Relaxed surfaces of TaSi2 (Cmcm)

Miller indices refer to the conventional cell with roughly a = 3.5 Å, b = 14.2 Å, c = 3.5 Å. A slab's termination, or an adsorbate's site, needn't be the most stable one. Unless it was free, the lattice is the bulk crystal's, which may come from another functional.

A (131) slab (20 Si and 10 Ta atoms), relaxed in r2SCAN:
30
Lattice="5.0163 0 0 1.2733 8.0457 0 0 0 24.1367" pbc="T T F"
Si 3.198 6.08 7.314
Si 1.815 4.081 7.424
Si 0.629 1.204 7.513
Si 3.1 1.193 7.506
Ta 4.34 3.563 7.735
Ta 5.676 6.791 7.915
Si 5.698 4.892 9.578
Ta 1.878 2.366 9.786
Si 1.894 8.026 9.814
Si 4.4 8.029 9.799
Ta 3.172 5.629 10.016
Si 4.377 2.939 10.096
Si 3.085 3.803 11.883
Ta 4.356 1.113 11.953
Si 1.849 6.787 12.066
Si 4.363 6.795 12.071
Ta 5.6 4.423 12.184
Si 1.854 1.733 12.254
Si 0.562 2.597 14.041
Ta 3.041 7.953 14.12
Si 1.812 5.553 14.338
Si 4.319 5.556 14.323
Ta 3.061 3.17 14.351
Si 4.257 0.645 14.559
Ta 5.553 6.791 16.222
Ta 0.599 1.974 16.402
Si 1.839 4.343 16.63
Si 4.31 4.333 16.624
Si 3.124 1.455 16.712
Si 3.015 7.502 16.823

A (010) slab (8 Si and 4 Ta atoms), relaxed in r2SCAN:
12
Lattice="3.538 0 0 0 3.5561 0 0 0 27.4985" pbc="T T F"
Si 0 2.667 7.471
Ta 1.769 0.889 8.289
Si 0 0.889 10.224
Si 1.769 2.667 10.219
Ta 0 2.667 12.244
Si 1.769 0.889 12.933
Si 1.769 2.667 14.565
Ta 0 0.889 15.254
Si 1.769 0.889 17.279
Si 0 2.667 17.274
Ta 1.769 2.667 19.21
Si 0 0.889 20.027

A (021) slab (20 Si and 10 Ta atoms), relaxed in r2SCAN:
30
Lattice="3.538 0 0 1.769 7.9514 0 0 0 29.9398" pbc="T T F"
Si 3.538 5.649 7.38
Si 3.538 2.116 7.766
Ta 1.769 7.435 8.637
Ta 1.768 4.005 8.796
Si 1.769 1.357 9.307
Si 3.537 5.941 9.726
Si 3.538 3.684 10.607
Si 3.538 0.486 10.975
Ta 1.769 5.791 11.654
Ta 1.769 2.262 11.922
Si 3.538 7.582 12.568
Si 3.538 4.329 12.938
Si 3.538 2.066 13.826
Si 1.769 6.753 14.169
Ta 1.769 4.211 14.878
Ta 1.769 0.56 15.062
Si 3.538 5.969 15.771
Si 3.538 2.704 16.114
Si 3.538 0.441 17.001
Si 1.769 5.14 17.372
Ta 1.769 2.508 18.017
Ta 3.538 6.931 18.286
Si 3.538 4.284 18.965
Si 3.538 1.087 19.332
Si 1.769 6.78 20.214
Si 1.769 3.413 20.633
Ta 1.77 0.765 21.144
Ta 3.538 5.286 21.303
Si 3.538 2.654 22.174
Si 1.769 7.072 22.559

A (191) slab (36 Si and 18 Ta atoms), relaxed in r2SCAN:
54
Lattice="5.0163 0 0 -1.1965 13.3403 0 0 0 28.9017" pbc="T T F"
Si 3.111 3.267 7.703
Ta 0.603 3.099 8.357
Si 0.604 0.643 8.847
Si 4.326 5.344 9.123
Si 1.894 5.343 9.156
Ta 3.113 1.126 9.566
Si 3.046 7.826 10.231
Si 1.892 11.898 10.201
Ta 0.567 7.295 10.408
Si 1.858 3.204 10.56
Si 4.372 3.196 10.565
Ta -0.611 12.256 10.82
Si -0.57 9.573 11.186
Ta 3.125 5.274 11.675
Si 1.849 1.004 11.842
Si 4.366 1.001 11.842
Si 0.61 5.605 12.148
Ta 1.9 10.047 12.064
Si 1.965 7.525 12.653
Ta 0.593 3.105 12.96
Si 0.644 12.155 13.14
Si 3.146 12.163 13.139
Si 3.113 3.443 13.445
Ta -0.579 7.908 13.397
Si 4.368 5.419 14.145
Ta 3.099 0.934 14.206
Si 3.137 9.997 14.445
Si 0.632 10.022 14.457
Ta 1.866 5.745 14.696
Si 0.597 1.259 14.757
Si 1.852 3.235 15.457
Ta -0.669 12.111 15.505
Si 0.622 7.855 15.763
Si 3.125 7.863 15.762
Ta 4.372 3.573 15.942
Si 1.803 12.493 16.249
Si 4.355 1.073 16.754
Ta 1.868 9.971 16.837
Si 0.599 5.677 17.06
Si 3.116 5.674 17.06
Ta 1.84 1.404 17.227
Si -0.678 10.446 17.716
Ta -0.636 7.763 18.081
Si 0.593 3.482 18.336
Si 3.107 3.474 18.342
Ta 3.202 12.723 18.494
Si 1.876 8.121 18.701
Si 0.722 12.192 18.671
Ta 1.852 5.552 19.335
Si 3.071 1.335 19.746
Si 0.64 1.334 19.778
Si 4.361 6.035 20.055
Ta 4.362 3.579 20.544
Si 1.854 3.411 21.199

A (171) slab (28 Si and 14 Ta atoms), relaxed in r2SCAN:
42
Lattice="5.0163 0 0 1.2989 11.2978 0 0 0 27.0573" pbc="T T F"
Si 3.108 4.11 7.63
Ta 0.602 4.07 8.286
Si 1.893 6.4 8.806
Si 4.327 6.399 8.775
Si 0.602 1.702 9.063
Si 3.04 9.026 9.64
Ta 3.112 2.247 9.703
Ta 5.57 8.491 9.827
Si 4.45 10.875 10.337
Si 1.862 4.425 10.464
Si 4.371 4.417 10.472
Ta 0.604 0.138 11.164
Ta 3.127 6.628 11.314
Si 5.631 6.995 11.757
Si 1.847 2.389 11.996
Si 4.361 2.385 11.997
Si 1.95 8.992 12.018
Ta 4.427 9.458 12.703
Ta 0.591 4.6 12.86
Si 3.109 5.007 13.293
Si 1.84 0.373 13.527
Si 4.347 0.39 13.53
Si 4.377 7.055 13.765
Ta 1.878 7.461 14.198
Ta 3.059 2.604 14.354
Si 0.52 3.07 15.039
Si 3.125 9.677 15.06
Si 5.639 9.673 15.062
Si 1.855 5.067 15.3
Ta 4.359 5.433 15.743
Ta 0.567 0.626 15.893
Si 3.115 7.644 16.585
Si 5.624 7.636 16.593
Si 3.036 1.187 16.72
Ta 1.916 3.571 17.23
Si 4.446 3.035 17.417
Ta 4.374 9.814 17.354
Si 1.868 10.359 17.994
Si 3.159 5.663 18.283
Si 5.593 5.661 18.251
Ta 1.867 7.991 18.771
Si 4.378 7.951 19.427

A (151) slab (24 Si and 12 Ta atoms), relaxed in r2SCAN:
36
Lattice="5.0163 0 0 -1.2221 9.4813 0 0 0 26.0537" pbc="T T F"
Si 3.112 5.29 7.489
Ta 0.609 5.354 8.162
Si -0.677 7.726 8.286
Si 1.891 7.734 8.315
Si 4.269 0.963 8.652
Ta 1.787 0.49 8.979
Si 0.651 2.932 9.116
Ta 3.126 3.702 9.804
Si -0.639 6.049 10.261
Si 1.873 6.049 10.254
Ta 3.125 8.379 10.743
Si 3.18 1.393 11.046
Si 0.619 8.847 11.132
Ta 0.637 1.97 11.68
Si 1.867 4.3 12.083
Si 4.367 4.287 12.086
Ta 0.603 6.632 12.579
Si 3.119 7.131 12.967
Si -0.65 9.232 13.087
Ta 3.089 0.25 13.475
Si 1.825 2.582 13.971
Si 4.341 2.594 13.967
Ta 3.055 4.911 14.374
Si 1.85 7.516 14.921
Si 0.512 5.488 15.007
Ta -0.656 7.984 15.311
Si 1.819 0.832 15.799
Si 4.33 0.833 15.792
Ta 0.566 3.18 16.25
Si 3.041 3.95 16.938
Ta 1.905 6.391 17.075
Si -0.577 5.918 17.401
Si 0.579 8.628 17.739
Si 3.146 8.637 17.768
Ta 3.083 1.528 17.892
Si 0.579 1.591 18.565

A (0 12 1) slab (40 Si and 20 Ta atoms), relaxed in r2SCAN:
60
Lattice="3.538 0 0 1.769 22.4906 0 0 0 28.5388" pbc="T T F"
Si 1.769 22.469 7.617
Ta 1.769 1.747 7.879
Si 1.769 19.067 8.715
Si 1.769 4.216 8.872
Ta 3.538 21.002 8.915
Si 3.538 2.631 9.548
Si 1.769 15.719 9.797
Ta 3.538 17.649 10.062
Si 1.769 0.849 10.191
Si 1.769 6.902 10.617
Si 1.769 21.641 10.736
Ta 3.538 4.924 10.902
Si 1.769 12.395 10.93
Ta 3.538 14.314 11.13
Si 3.538 19.946 11.306
Si 1.769 8.986 11.601
Si 1.769 18.247 11.896
Si 1.769 3.449 12.026
Ta 3.538 1.514 12.1
Ta 3.538 10.923 12.116
Si 3.538 16.56 12.466
Si 1.769 5.731 12.827
Si 1.769 14.86 13.013
Ta 3.538 7.6 13.12
Si 1.769 0.028 13.234
Ta 1.769 20.606 13.211
Si 3.538 13.178 13.52
Si 1.769 11.508 14.005
Ta 3.538 4.21 14.127
Si 1.769 2.296 14.151
Ta 1.769 17.155 14.412
Si 3.538 19.069 14.388
Si 3.538 9.858 14.534
Si 1.769 8.188 15.018
Ta 3.538 0.759 15.328
Si 3.538 21.337 15.305
Ta 1.769 13.766 15.418
Si 3.538 6.505 15.526
Si 3.538 15.635 15.712
Si 1.769 4.806 16.073
Ta 1.769 10.443 16.423
Ta 1.769 19.852 16.438
Si 3.538 17.917 16.513
Si 3.538 3.119 16.643
Si 3.538 12.38 16.938
Si 1.769 1.42 17.233
Ta 1.769 7.052 17.409
Si 3.538 8.971 17.609
Ta 1.769 16.441 17.637
Si 1.769 22.215 17.803
Si 3.538 14.463 17.922
Si 3.538 20.517 18.347
Ta 1.769 3.716 18.477
Si 3.538 5.646 18.742
Si 1.769 18.734 18.991
Ta 1.769 0.363 19.624
Si 3.538 17.149 19.667
Si 3.538 2.299 19.824
Ta 3.538 19.618 20.66
Si 1.769 21.387 20.922

A (152) slab (32 Si and 16 Ta atoms), relaxed in r2SCAN:
48
Lattice="7.9193 0 0 0.0162 8.1458 0 0 0 25.4019" pbc="T T F"
Si 1.348 6.163 7.433
Si 0.399 2.671 7.465
Ta 2.013 0.572 8.127
Si 4.353 1.655 8.083
Ta 2.706 3.921 8.078
Si 3.642 6.48 8.121
Si 5.24 3.919 8.405
Si 5.944 6.875 8.71
Ta 6.739 1.324 9.303
Ta 7.503 4.71 9.259
Si 0.385 7.27 9.481
Si 1.191 2.42 9.657
Si 1.982 4.638 10.28
Si 2.794 7.66 10.29
Ta 3.566 2.089 10.691
Ta 4.386 5.521 10.668
Si 5.921 3.201 10.826
Si 5.18 8.069 10.905
Si 7.533 0.358 11.631
Si 6.771 5.308 11.613
Ta 0.38 2.933 12.045
Ta 1.196 6.365 12.047
Si 2.003 0.784 12.371
Si 2.8 3.92 12.395
Si 4.4 1.14 13.031
Si 3.62 6.15 13.007
Ta 5.224 3.705 13.355
Ta 6.039 7.137 13.356
Si 6.79 1.566 13.771
Si 7.568 4.762 13.789
Si 1.24 2.001 14.496
Si 0.499 6.869 14.576
Ta 2.034 4.549 14.734
Ta 2.853 7.981 14.711
Si 3.626 2.41 15.112
Si 4.438 5.432 15.122
Si 5.228 7.65 15.745
Si 6.035 2.8 15.921
Ta 7.583 0.6 16.098
Ta 6.836 5.36 16.143
Si 0.476 3.195 16.692
Si 1.18 6.151 16.997
Si 2.051 0.269 17.319
Ta 4.391 1.352 17.275
Si 2.778 3.59 17.281
Ta 3.714 6.149 17.324
Si 6.021 7.399 17.937
Si 5.072 3.907 17.969

A (0 10 1) slab (36 Si and 18 Ta atoms), relaxed in r2SCAN:
54
Lattice="3.538 0 0 1.769 19.15 0 0 0 28.5785" pbc="T T F"
Si 3.538 17.039 7.624
Ta 1.769 18.821 7.786
Si 3.537 2.186 8.659
Si 3.538 13.68 8.848
Ta 1.769 15.632 8.985
Si 1.769 0.631 9.41
Si 1.769 18.032 10.137
Si 3.538 10.409 10.226
Si 3.538 4.943 10.262
Ta 1.769 12.339 10.294
Ta 1.769 2.988 10.649
Si 3.538 16.363 10.768
Si 3.538 7.078 11.122
Si 1.769 14.7 11.419
Ta 1.769 9.034 11.538
Si 3.538 1.571 11.846
Ta 3.538 18.796 12.013
Si 3.538 13.036 12.093
Si 3.538 3.883 12.531
Ta 1.769 5.764 12.713
Si 1.769 11.377 12.751
Si 1.769 17.372 13.224
Ta 3.538 15.457 13.291
Si 3.538 9.713 13.391
Ta 1.769 2.451 13.92
Si 3.538 0.535 14.028
Si 1.769 8.079 13.998
Si 3.538 6.448 14.58
Si 1.769 13.992 14.551
Ta 3.538 12.076 14.658
Si 1.769 4.814 15.188
Ta 3.538 18.221 15.288
Si 1.769 16.306 15.354
Si 3.538 3.15 15.827
Ta 3.538 8.764 15.866
Si 1.769 10.644 16.048
Si 1.769 1.492 16.486
Ta 3.538 14.881 16.565
Si 1.769 12.957 16.732
Ta 3.538 5.493 17.041
Si 1.769 18.977 17.159
Si 1.769 7.449 17.457
Si 3.538 17.314 17.81
Ta 3.538 11.539 17.929
Ta 3.538 2.189 18.285
Si 1.769 9.584 18.316
Si 1.769 4.118 18.352
Si 1.769 15.646 18.442
Si 3.538 13.896 19.168
Ta 1.769 18.046 19.594
Si 1.769 0.848 19.731
Si 1.77 12.342 19.919
Ta 1.769 14.856 20.792
Si 3.538 16.638 20.954

A (1 11 1) slab (40 Si and 20 Ta atoms), relaxed in r2SCAN with the first 26 atoms held:
60
Lattice="5.0163 0 0 1.3245 15.52 0 0 0 28.9712" pbc="T T F"
Si 4.399 8.562 12.047
Si 0.617 4.474 12.327
Ta 1.891 8.914 12.729
Ta 0.605 1.893 12.794
Si 3.164 13.165 12.764
Si 5.672 13.162 12.759
Si 1.878 6.333 13.197
Si 3.113 2.244 13.476
Ta 4.386 6.684 13.878
Si 3.151 10.933 13.908
Si 5.659 10.936 13.914
Ta 4.424 15.184 13.944
Si 4.373 4.104 14.346
Si 0.592 0.015 14.625
Ta 1.865 4.455 15.028
Si 3.138 8.706 15.063
Si 5.647 8.703 15.057
Ta 1.904 12.954 15.093
Si 1.852 1.875 15.495
Si 4.412 13.306 15.775
Ta 4.36 2.226 16.177
Si 0.617 6.477 16.212
Si 3.126 6.474 16.207
Ta 4.399 10.725 16.242
Si 5.672 15.165 16.645
Si 1.891 11.077 16.924
Si 3.102 2.584 7.703
Ta 0.596 2.387 8.322
Si 1.923 15.388 8.596
Ta 3.111 0.257 9.309
Si 4.316 4.559 9.346
Si 1.875 4.56 9.366
Si 4.417 13.141 9.785
Ta 1.91 13.418 10.437
Si 1.855 2.237 10.514
Si 4.348 2.236 10.508
Ta 0.545 6.383 10.863
Si 3.034 6.936 10.855
Si 1.896 10.833 10.911
Ta 4.408 11.214 11.592
Si 3.18 15.437 11.578
Si 5.686 15.44 11.582
Ta 3.126 4.217 11.881
Ta 3.163 15.422 17.09
Si 0.603 4.199 17.389
Si 3.109 4.202 17.393
Ta 1.882 8.425 17.379
Si 4.394 8.806 18.06
Si 3.256 12.703 18.116
Ta 5.744 13.256 18.108
Si 0.617 1.883 18.463
Si 3.11 1.882 18.458
Ta 4.38 6.221 18.534
Si 1.873 6.498 19.186
Si 1.974 15.08 19.625
Si 4.415 15.079 19.605
Ta 1.855 3.862 19.662
Si 4.367 4.251 20.375
Ta 4.369 1.732 20.65
Si 1.863 1.535 21.268

A (1 11 1) slab (60 Si and 30 Ta atoms), relaxed in r2SCAN with the first 28 atoms held:
90
Lattice="5.0163 0 0 1.3245 15.52 0 0 0 34.7178" pbc="T T F"
Ta 1.865 4.455 15.028
Si 3.138 8.706 15.063
Si 5.647 8.703 15.057
Ta 1.904 12.954 15.093
Si 1.852 1.875 15.495
Si 4.412 13.306 15.775
Ta 4.36 2.226 16.177
Si 0.617 6.477 16.212
Si 3.126 6.474 16.207
Ta 4.399 10.725 16.242
Si 5.672 15.165 16.645
Si 1.891 11.077 16.924
Ta 3.164 15.517 17.326
Si 0.605 4.245 17.356
Si 3.113 4.248 17.362
Ta 1.878 8.496 17.392
Si 3.151 12.936 17.794
Si 4.386 8.847 18.073
Si 0.592 2.018 18.511
Si 3.1 2.016 18.505
Ta 4.373 6.267 18.541
Ta 5.659 13.287 18.475
Si 5.647 10.707 18.943
Si 1.865 6.618 19.223
Ta 3.138 11.058 19.625
Ta 1.852 4.037 19.69
Si 1.904 15.306 19.655
Si 4.412 15.309 19.66
Si 3.112 2.571 7.787
Ta 0.606 2.356 8.42
Si 1.93 15.381 8.648
Ta 3.112 0.292 9.423
Si 1.895 4.513 9.416
Si 4.324 4.517 9.391
Si 4.426 13.186 9.826
Ta 1.919 13.481 10.481
Si 1.858 2.258 10.631
Si 4.367 2.254 10.623
Si 3.049 6.865 10.681
Ta 0.568 6.332 10.843
Si 1.906 10.859 10.88
Ta 4.416 11.226 11.582
Si 3.174 15.482 11.677
Si 5.688 15.477 11.685
Si 4.437 8.522 11.791
Ta 3.136 4.222 11.936
Si 0.622 4.498 12.432
Ta 1.898 8.913 12.686
Si 3.17 13.2 12.763
Si 5.677 13.195 12.754
Ta 0.609 1.951 13.011
Si 1.966 6.367 13.1
Si 3.132 2.24 13.521
Ta 4.433 6.69 13.877
Si 3.152 10.944 13.871
Si 5.664 10.94 13.879
Ta 4.439 15.211 14.021
Si 4.373 4.131 14.41
Si 1.938 15.496 14.659
Si 3.104 8.517 20.059
Si 4.361 4.361 20.308
Ta 5.619 8.802 20.697
Ta 4.301 1.802 20.841
Si 1.89 13.069 20.847
Si 4.394 13.073 20.839
Si 0.586 6.252 21.196
Si 1.752 2.126 21.618
Ta 3.108 6.542 21.707
Si 1.872 10.813 21.955
Si 4.382 10.818 21.964
Ta 3.144 15.099 22.032
Si 3.095 3.994 22.286
Ta 0.582 4.27 22.782
Si 5.621 15.491 22.927
Si 1.868 8.531 23.041
Si 4.371 8.536 23.033
Ta 5.642 12.787 23.135
Si 3.136 13.153 23.838
Ta 3.15 2.16 23.875
Si 0.668 1.628 24.037
Si 1.859 6.234 24.087
Si 4.367 6.239 24.095
Ta 3.123 10.532 24.237
Si 5.632 10.827 24.891
Si 1.822 3.98 25.301
Si 4.409 3.975 25.327
Ta 5.622 8.201 25.295
Si 3.112 8.632 26.07
Ta 3.112 6.137 26.298
Si 0.606 5.921 26.93

A (153) slab (40 Si and 20 Ta atoms), relaxed in r2SCAN:
60
Lattice="8.1458 0 0 -3.8574 10.5082 0 0 0 25.4278" pbc="T T F"
Si 5.457 2.319 7.461
Si 1.992 1.696 7.971
Si -0.098 6.815 8.03
Ta -1.402 4.555 8.091
Si 4.974 6.324 8.416
Si 2.308 9.497 8.354
Ta 3.579 3.871 8.501
Si -1.06 8.868 8.837
Si 0.945 3.681 8.864
Ta 7.594 1.387 8.967
Si 2.707 6.153 9.243
Ta 4.221 0.61 9.336
Si 5.741 2.965 9.711
Ta 4.458 8.5 9.881
Si 1.611 0.265 9.969
Si -0.277 5.544 10.138
Ta 1.088 7.829 10.347
Si 2.656 10.241 10.573
Si 3.533 2.733 10.657
Ta 5.268 5.192 10.946
Si 0.457 2.262 11.135
Si -1.521 7.527 11.054
Ta 1.846 4.544 11.462
Si 3.394 6.902 11.572
Si 0.494 10.051 11.616
Ta 5.994 1.888 12.006
Si -2.7 9.463 12.145
Si -0.761 4.189 12.226
Ta 2.546 1.25 12.503
Si 1.239 6.752 12.655
Si 4.201 3.632 12.773
Ta 2.895 9.135 12.925
Si -1.945 6.195 13.202
Si -0.005 0.922 13.283
Ta -0.553 8.497 13.422
Si 4.947 0.333 13.812
Si 2.047 3.482 13.856
Ta 3.595 5.841 13.966
Si 4.984 8.122 14.293
Si 6.961 2.857 14.374
Ta 0.172 5.192 14.482
Si 1.908 7.652 14.771
Si 2.784 0.143 14.855
Ta 4.353 2.556 15.081
Si 5.718 4.84 15.29
Ta 0.983 1.884 15.546
Si 3.83 10.119 15.458
Si -0.301 7.419 15.716
Ta 1.219 9.774 16.092
Si 2.734 4.232 16.184
Ta -2.153 8.998 16.461
Si 6.501 1.516 16.591
Si 4.496 6.703 16.564
Ta 1.862 6.513 16.927
Si 0.467 4.06 17.011
Si 3.133 0.888 17.074
Ta -1.303 5.829 17.337
Si 5.538 3.569 17.398
Si 3.448 8.688 17.456
Si -0.017 8.065 17.966

A (043) slab (40 Si and 20 Ta atoms), relaxed in r2SCAN:
60
Lattice="3.538 0 0 1.769 22.49 0 0 0 27.2216" pbc="T T F"
Si 3.538 6.007 7.387
Si 3.538 2.571 8.242
Ta 1.769 7.88 8.4
Si 3.538 20.653 8.484
Si 3.538 9.845 8.776
Ta 1.769 4.571 8.985
Si 3.538 17.239 9.327
Ta 3.538 0.081 9.464
Si 1.769 12.814 9.499
Si 3.538 6.624 9.671
Si 1.769 2.026 9.872
Ta 1.769 19.231 10.112
Si 1.769 9.386 10.451
Ta 3.538 14.741 10.548
Si 3.538 4.508 10.811
Si 3.538 21.278 10.773
Si 1.769 16.687 10.958
Ta 3.538 11.311 11.104
Si 3.538 1.415 11.63
Ta 1.769 6.855 11.555
Si 1.769 13.426 11.808
Si 3.538 19.164 11.959
Si 3.538 8.764 12.16
Ta 1.769 3.3 12.306
Ta 1.769 21.376 12.716
Si 3.538 16.062 12.75
Si 3.538 5.538 12.994
Si 1.769 11.362 13.021
Si 1.769 0.807 13.338
Ta 1.769 17.972 13.475
Ta 3.538 13.514 13.746
Si 1.769 8.189 13.884
Si 3.538 3.457 14.228
Si 3.538 20.124 14.201
Ta 3.538 10.11 14.506
Si 1.769 15.424 14.471
Ta 1.769 5.696 14.915
Si 3.538 0.232 15.061
Si 1.769 12.322 15.262
Si 3.538 18.06 15.413
Si 3.538 7.581 15.592
Ta 1.769 2.141 15.666
Ta 1.769 20.174 16.118
Si 3.538 14.799 16.264
Si 3.538 4.487 16.41
Si 1.769 10.208 16.449
Ta 1.769 16.745 16.673
Si 3.538 22.099 16.771
Ta 3.538 12.255 17.109
Si 1.769 6.97 17.35
Si 3.538 2.372 17.551
Si 3.538 18.672 17.722
Ta 3.538 8.915 17.758
Si 1.769 14.247 17.894
Ta 1.769 4.424 18.237
Si 1.769 21.64 18.446
Si 1.769 10.833 18.737
Ta 1.769 1.116 18.821
Si 3.538 6.424 18.98
Si 3.538 2.988 19.834

A (1 13 0) slab (44 Si and 22 Ta atoms), relaxed in r2SCAN:
66
Lattice="3.5561 0 0 0 24.0715 0 0 0 29.0267" pbc="T T F"
Si 2.667 21.662 7.6
Ta 0.889 19.904 7.941
Si 2.667 1.021 8.561
Ta 0.889 23.175 8.846
Si 0.889 17.501 9.046
Si 2.667 4.414 9.578
Si 2.667 19.093 9.647
Ta 0.889 2.485 9.852
Si 0.889 20.898 10.211
Si 2.667 7.798 10.576
Si 2.667 22.594 10.692
Ta 0.889 5.872 10.868
Si 0.889 14.831 10.977
Ta 2.667 16.879 11.115
Si 0.889 0.231 11.194
Si 2.667 1.927 11.695
Si 2.667 11.14 11.663
Ta 0.889 9.234 11.887
Si 0.889 18.395 12.137
Ta 2.667 20.314 12.144
Si 0.889 3.626 12.211
Si 2.667 14.551 12.555
Si 2.667 5.31 12.721
Ta 0.889 12.636 12.823
Ta 2.667 23.705 13.118
Si 0.889 6.997 13.239
Si 0.889 21.815 13.255
Si 2.667 17.878 13.683
Si 2.667 8.674 13.765
Ta 0.889 15.998 13.865
Ta 2.667 3.038 14.145
Si 0.889 1.151 14.247
Si 0.889 10.361 14.283
Si 2.667 12.065 14.744
Si 2.667 21.275 14.78
Ta 0.889 19.389 14.882
Ta 2.667 6.429 15.161
Si 0.889 4.548 15.344
Si 0.889 13.753 15.262
Si 2.667 0.612 15.772
Si 2.667 15.43 15.788
Ta 0.889 22.793 15.909
Ta 2.667 9.79 16.204
Si 0.889 17.117 16.306
Si 0.889 7.876 16.471
Si 2.667 18.8 16.816
Ta 0.889 2.112 16.883
Si 2.667 4.032 16.89
Ta 2.667 13.192 17.14
Si 0.889 20.5 17.331
Si 0.889 11.287 17.364
Si 2.667 22.195 17.832
Ta 0.889 5.548 17.912
Si 2.667 7.596 18.049
Ta 2.667 16.555 18.158
Si 0.889 23.904 18.335
Si 0.889 14.629 18.45
Si 2.667 1.529 18.816
Ta 2.667 19.942 19.174
Si 0.889 3.334 19.38
Si 0.889 18.013 19.448
Si 2.667 4.926 19.98
Ta 2.667 23.323 20.181
Si 0.889 21.406 20.465
Ta 2.667 2.522 21.085
Si 0.889 0.764 21.427
